Relaxed structures: Cmc21 Ge2ON2(100) on R-3m RbHoO2(0001)

2 cells of Ge2ON2(100) on 6 of RbHoO2(0001), with [010] along [1-100]; the film is strained by +3.9% and +1.2% in the plane and −1.0% along its normal. The learned potential PET-MAD placed the film on the substrate, for up to three pairs of terminations. DFT then relaxed up to 6 Å on each side of the interface, with the rest of the substrate held and the rest of the film rigid, and the same atoms of each slab alone.

The interface (32 Ge, 18 Ho, 32 N, 52 O and 18 Rb atoms), relaxed in r2SCAN+rVV10:
152
Lattice="-5.1683 -2.9839 0 5.1683 -8.9517 0 0 0 53.76" pbc="T T F"
Rb 1.593 -9.029 6.777
Rb -0.129 -6.045 6.777
Rb -1.852 -3.061 6.777
O 3.378 -9.983 8.616
O 1.655 -6.999 8.616
O -0.068 -4.015 8.616
O 0.039 -9.92 8.725
O -1.683 -6.936 8.725
O -3.406 -3.952 8.725
Ho 3.45 -7.952 9.717
Ho 1.727 -4.968 9.717
Ho 0.005 -1.984 9.717
Ho 1.706 -10.948 9.862
Ho -0.016 -7.964 9.862
Ho -1.739 -4.98 9.862
O 5.129 -8.971 10.938
O 3.407 -5.987 10.938
O 1.684 -3.003 10.938
O 1.743 -8.936 10.991
O 0.02 -5.952 10.991
O -1.703 -2.968 10.991
Rb 0 -9.946 13.04
Rb -1.723 -6.962 13.04
Rb 1.723 -6.962 13.04
Rb -3.446 -3.978 13.04
Rb 0 -3.978 13.04
Rb -1.723 -0.995 13.04
O 0 -7.957 15.139
O 3.446 -7.957 15.139
O -1.723 -4.973 15.139
O 1.723 -4.973 15.139
O -3.445 -1.989 15.139
O 0 -1.989 15.139
Ho 1.723 -8.952 16.277
Ho 0 -5.968 16.277
Ho 3.445 -5.968 16.277
Ho -1.723 -2.984 16.277
Ho 1.723 -2.984 16.277
Ho 0 0 16.277
O 0 -9.946 17.415
O -1.723 -6.962 17.415
O 1.723 -6.962 17.415
O -3.446 -3.978 17.415
O 0 -3.978 17.415
O -1.723 -0.995 17.415
Rb 0 -7.957 19.514
Rb 3.446 -7.957 19.514
Rb -1.723 -4.973 19.514
Rb 1.723 -4.973 19.514
Rb -3.445 -1.989 19.514
Rb 0 -1.989 19.514
O -1.687 -2.957 21.54
O 0.037 -11.893 21.575
O -1.67 -8.915 21.61
O 1.733 -8.946 21.572
O 0.005 -5.952 21.572
O -3.396 -5.947 21.576
Ho 1.752 -6.939 22.721
Ho -3.396 -3.944 22.698
Ho 0.03 -3.935 22.749
Ho -1.678 -0.98 22.748
Ho 0.021 -9.924 22.841
Ho -1.698 -6.945 22.84
O 3.437 -7.962 23.759
O 1.709 -4.969 23.758
O -1.681 -4.92 23.801
O -3.386 -1.967 23.805
O 0.063 -1.943 23.752
O 0.085 -7.901 23.851
Rb 1.983 -8.953 25.945
Rb 0.097 -5.723 25.944
Rb -3.576 -3.98 26.017
O 0.583 -10.776 27.476
O -2.145 -5.937 27.456
Ge 2.411 -6.247 28.988
Ge 0.121 -10.535 29.07
Ge -2.489 -6.092 29.088
N -0.953 -9.106 29.546
N 1.661 -4.607 29.532
N 4.198 -9.06 29.611
N -3.522 -4.581 29.633
Ge -0.107 -1.629 29.814
N -0.932 -3.167 30.131
N 1.621 -10.54 30.238
N 1.607 -7.549 30.174
N -0.971 -6.106 30.203
Ge -0.209 -7.74 30.509
Ge 0.123 -4.675 30.506
Ge -2.743 -3.179 30.543
Ge 2.594 -9.011 30.559
O 3.271 -9.177 32.185
O -0.335 -8.271 32.193
O 0.675 -4.63 32.176
O -2.908 -3.781 32.186
Ge 2.671 -9.006 33.829
Ge -0.159 -7.657 33.824
Ge 0.087 -4.53 33.829
Ge -2.743 -3.181 33.824
N 1.642 -10.507 34.143
N 1.66 -7.51 34.128
N -0.942 -6.031 34.143
N -0.924 -3.034 34.128
N -0.925 -9.002 34.835
N 4.224 -9.014 34.825
N -3.51 -4.526 34.835
N 1.64 -4.539 34.825
Ge 0.087 -10.499 35.137
Ge 2.425 -6.165 35.14
Ge -2.497 -6.023 35.137
Ge -0.159 -1.689 35.14
O 0.677 -10.639 36.784
O 2.203 -6.766 36.783
O -1.907 -6.163 36.784
O -0.381 -2.29 36.783
Ge 0.087 -10.498 38.431
Ge 2.425 -6.165 38.427
Ge -2.497 -6.022 38.431
Ge -0.159 -1.689 38.427
N -0.924 -9.002 38.731
N 4.226 -9.015 38.746
N -3.509 -4.526 38.731
N 1.642 -4.539 38.746
N 1.64 -10.507 39.428
N 1.659 -7.51 39.438
N -0.944 -6.031 39.428
N -0.925 -3.034 39.438
Ge 2.671 -9.007 39.74
Ge -0.159 -7.657 39.743
Ge 0.087 -4.531 39.74
Ge -2.743 -3.181 39.743
O 3.236 -9.172 41.397
O -0.373 -8.209 41.394
O 0.651 -4.696 41.397
O -2.957 -3.733 41.394
Ge -0.079 -7.692 43.05
Ge -2.663 -3.216 43.05
Ge 2.679 -9.021 43.056
Ge 0.095 -4.545 43.056
N 1.705 -7.522 43.35
N -0.879 -3.046 43.35
N 1.716 -10.56 43.467
N -0.869 -6.084 43.467
Ge -0.004 -10.565 43.914
Ge -2.588 -6.089 43.914
N -0.904 -9.058 43.968
N 4.267 -9.095 43.989
N -3.488 -4.582 43.968
N 1.683 -4.619 43.989
Ge 2.432 -6.266 44.597
Ge -0.152 -1.79 44.597
O 2.359 -6.651 46.186
O -0.225 -2.175 46.186

The strained slab of Cmc21 Ge2ON2(100) alone (32 Ge, 32 N and 16 O atoms), relaxed in r2SCAN+rVV10:
80
Lattice="-5.1683 -2.9839 0 5.1683 -8.9517 0 0 0 32" pbc="T T F"
O 1.112 -10.344 6.657
O -1.473 -5.868 6.658
Ge 0.639 -10.21 8.216
Ge -1.945 -5.735 8.216
N -0.436 -8.76 8.84
N 4.709 -8.722 8.823
N -3.02 -4.285 8.84
N 2.124 -4.247 8.823
Ge 2.971 -5.783 8.853
Ge 0.387 -1.307 8.853
N 2.119 -7.273 9.333
N -0.465 -2.797 9.333
N 2.071 -10.218 9.505
N -0.513 -5.742 9.505
Ge 0.304 -7.338 9.745
Ge -2.281 -2.862 9.745
Ge 3.122 -8.758 9.757
Ge 0.538 -4.282 9.757
O 3.755 -8.757 11.403
O 0.208 -7.91 11.409
O 1.171 -4.281 11.403
O -2.377 -3.434 11.409
Ge 0.338 -7.292 13.048
Ge -2.246 -2.816 13.048
Ge 3.168 -8.642 13.053
Ge 0.584 -4.166 13.053
N 2.139 -10.142 13.367
N 2.157 -7.145 13.352
N -0.445 -5.666 13.367
N -0.428 -2.669 13.352
N 4.721 -8.65 14.049
N 2.137 -4.174 14.049
N -0.429 -8.638 14.059
N -3.013 -4.162 14.059
Ge 0.584 -10.134 14.361
Ge 2.922 -5.8 14.364
Ge -2.001 -5.658 14.361
Ge 0.338 -1.324 14.364
O 1.174 -10.274 16.008
O 2.7 -6.401 16.008
O -1.41 -5.798 16.008
O 0.115 -1.925 16.008
Ge 0.584 -10.133 17.656
Ge 2.922 -5.8 17.651
Ge -2 -5.658 17.656
Ge 0.338 -1.324 17.651
N 4.723 -8.65 17.97
N -0.428 -8.637 17.955
N -3.012 -4.161 17.955
N 2.139 -4.174 17.97
N 2.137 -10.142 18.652
N 2.155 -7.146 18.662
N -0.447 -5.666 18.652
N -0.429 -2.67 18.662
Ge 3.168 -8.642 18.964
Ge 0.338 -7.292 18.967
Ge 0.584 -4.166 18.964
Ge -2.247 -2.816 18.967
O 3.732 -8.807 20.621
O 0.124 -7.844 20.618
O 1.148 -4.331 20.621
O -2.46 -3.368 20.618
Ge 3.176 -8.656 22.281
Ge 0.418 -7.327 22.274
Ge 0.592 -4.18 22.281
Ge -2.166 -2.851 22.274
N 2.202 -7.157 22.575
N -0.383 -2.681 22.575
N 2.212 -10.196 22.691
N -0.372 -5.72 22.691
Ge 0.493 -10.201 23.138
Ge -2.091 -5.725 23.138
N -0.407 -8.694 23.193
N 4.764 -8.73 23.213
N 2.18 -4.254 23.213
N -2.991 -4.218 23.193
Ge 2.929 -5.902 23.821
Ge 0.344 -1.426 23.821
O 2.856 -6.286 25.411
O 0.272 -1.81 25.411
